Relaxed surfaces of TiLiGa6 (P4/mmm)

Miller indices refer to the conventional cell with roughly a = 3.9 Å, c = 8.6 Å. A slab's termination, or an adsorbate's site, needn't be the most stable one. Unless it was free, the lattice is the bulk crystal's, which may come from another functional.

A (001) slab (24 Ga, 4 Li and 4 Ti atoms), relaxed in r2SCAN:
32
Lattice="3.8391 0 0 0 7.6782 0 0 0 31.8486" pbc="T T F"
Li 1.92 2.01 7.541
Ga 0 3.937 7.905
Ga 0 5.927 9.488
Ga 1.92 7.669 9.466
Ga 0 1.766 9.554
Ga 1.92 3.835 9.665
Ga 1.92 1.854 11.632
Ti 0 3.821 11.585
Ga 1.92 5.781 11.605
Ti 0 7.653 11.731
Ga 1.92 3.823 13.667
Ga 0 5.743 13.748
Ga 0 1.9 13.752
Ga 1.92 7.659 13.863
Ga 0 3.824 15.701
Li 1.92 1.903 15.926
Li 1.92 5.743 15.923
Ga 0 7.663 16.148
Ga 1.92 3.82 17.986
Ga 0 1.904 18.1
Ga 0 5.739 18.097
Ga 1.92 7.662 18.182
Ti 0 3.814 20.117
Ga 1.92 1.942 20.244
Ga 1.92 5.693 20.216
Ti 0 7.66 20.263
Ga 1.92 7.674 22.183
Ga 0 5.605 22.295
Ga 0 2.088 22.36
Ga 1.92 3.83 22.383
Ga 0 0.098 23.944
Li 1.92 5.849 24.307

A (001) slab (12 Ga, 2 Li and 2 Ti atoms), relaxed in r2SCAN with the first 8 atoms held:
16
Lattice="3.8391 0 0 0 3.8391 0 0 0 29.6926" pbc="T T F"
Ga 1.92 0 11.612
Ga 0 1.92 11.612
Ga 0 0 13.768
Li 1.92 1.92 13.768
Ga 1.92 0 15.924
Ga 0 1.92 15.924
Ti 0 0 18.055
Ga 1.92 1.92 18.055
Ga 1.92 0 7.394
Ga 0 1.92 7.394
Ti 0 0 9.54
Ga 1.92 1.92 9.493
Ga 1.92 0 20.148
Ga 0 1.92 20.148
Ga 0 0 22.012
Li 1.92 1.92 22.318

A (112) slab (30 Ga, 5 Li and 5 Ti atoms), relaxed in r2SCAN:
40
Lattice="5.4293 0 0 0 10.1487 0 0 0 23.8874" pbc="T T F"
Ga 0 8.724 7.004
Ga 1.37 0.91 7.196
Ga 4.06 0.91 7.196
Li 2.715 3.626 7.306
Ga 1.387 6.437 7.295
Ga 4.042 6.437 7.295
Ga 0 4.273 7.387
Ti 2.715 8.677 7.508
Li 0 2.247 9.429
Ga 2.715 1.984 9.49
Ga 1.381 4.759 9.644
Ga 4.048 4.759 9.644
Ga 1.313 9.77 9.612
Ga 4.116 9.77 9.612
Ga 2.715 7.241 9.705
Ti 0 7.297 9.689
Ga 0 0.718 11.944
Li 2.715 0.718 11.944
Ga 1.353 3.264 11.877
Ga 4.076 3.264 11.877
Ga 0 5.792 11.944
Ti 2.715 5.792 11.944
Ga 1.353 8.319 12.01
Ga 4.076 8.319 12.01
Ti 0 4.287 14.198
Ga 2.715 4.342 14.183
Ga 1.381 6.825 14.243
Ga 4.048 6.825 14.243
Ga 1.313 1.814 14.275
Ga 4.116 1.814 14.275
Ga 2.715 9.6 14.397
Li 0 9.337 14.458
Ti 2.715 2.907 16.379
Ga 0 7.311 16.5
Ga 1.387 5.147 16.592
Ga 4.042 5.147 16.592
Li 2.715 7.958 16.582
Ga 1.37 0.525 16.691
Ga 4.06 0.525 16.691
Ga 0 2.859 16.884

A (113) slab (72 Ga, 12 Li and 12 Ti atoms), relaxed in r2SCAN:
96
Lattice="5.4293 0 0 0 23.651 0 0 0 26.5098" pbc="T T F"
Li 0 1.215 7.456
Ga 2.715 1.882 7.551
Ga 1.315 3.997 7.774
Ga 4.114 3.997 7.774
Ga 1.31 16 7.778
Ga 4.119 16 7.778
Ga 2.715 6.271 7.987
Ga 0 18.316 8.179
Ti 0 6.15 8.418
Ga 1.348 8.552 8.592
Ga 4.081 8.552 8.592
Ti 2.715 18.171 8.603
Ga 1.414 20.552 8.835
Ga 4.015 20.552 8.835
Li 2.715 23.129 9.049
Li 0 11.258 9.25
Ga 0 22.707 9.224
Ga 2.715 11.795 9.387
Ga 1.316 13.938 9.726
Ga 4.113 13.938 9.726
Ga 1.331 1.894 9.855
Ga 4.098 1.894 9.855
Ga 0 4.317 10.289
Ti 2.715 4.372 10.336
Ga 2.715 16.213 10.34
Ti 0 16.236 10.407
Ga 1.396 6.814 10.707
Ga 4.033 6.814 10.707
Ga 1.321 18.665 10.863
Ga 4.108 18.665 10.863
Ga 0 9.173 11.02
Li 2.715 9.459 11.013
Ga 2.715 21.237 11.379
Li 0 21.099 11.47
Ga 1.346 23.643 11.712
Ga 4.084 23.643 11.712
Ga 1.341 11.894 11.756
Ga 4.088 11.894 11.756
Ti 0 2.482 12.239
Ga 2.715 2.477 12.31
Ga 0 14.288 12.261
Ti 2.715 14.361 12.288
Ga 1.367 4.939 12.738
Ga 4.062 4.939 12.738
Ga 1.366 16.75 12.873
Ga 4.063 16.75 12.873
Li 0 7.457 13.174
Ga 2.715 7.631 13.202
Ga 0 19.106 13.308
Li 2.715 19.28 13.336
Ga 1.349 9.988 13.637
Ga 4.081 9.988 13.637
Ga 1.348 21.798 13.771
Ga 4.082 21.798 13.771
Ga 0 0.609 14.2
Ti 0 12.376 14.222
Ga 2.715 12.45 14.249
Ti 2.715 0.605 14.271
Ga 1.369 3.094 14.798
Ga 4.06 3.094 14.798
Ga 1.373 14.843 14.754
Ga 4.056 14.843 14.754
Li 2.715 5.638 15.04
Ga 0 5.5 15.131
Li 0 17.278 15.497
Ga 2.715 17.565 15.49
Ga 1.393 8.073 15.647
Ga 4.036 8.073 15.647
Ga 1.318 19.924 15.802
Ga 4.111 19.924 15.802
Ti 2.715 10.501 16.103
Ga 0 10.525 16.169
Ti 0 22.366 16.174
Ga 2.715 22.42 16.221
Ga 1.384 1.192 16.655
Ga 4.046 1.192 16.655
Ga 1.399 12.799 16.784
Ga 4.031 12.799 16.784
Ga 0 14.942 17.123
Ga 2.715 4.031 17.286
Li 2.715 15.48 17.26
Li 0 3.608 17.46
Ga 1.301 6.185 17.675
Ga 4.128 6.185 17.675
Ti 0 8.566 17.907
Ga 1.367 18.185 17.918
Ga 4.063 18.185 17.918
Ti 2.715 20.587 18.092
Ga 2.715 8.422 18.331
Ga 0 20.467 18.522
Ga 1.404 10.737 18.731
Ga 4.025 10.737 18.731
Ga 1.399 22.741 18.736
Ga 4.03 22.741 18.736
Ga 0 1.205 18.959
Li 2.715 1.872 19.053
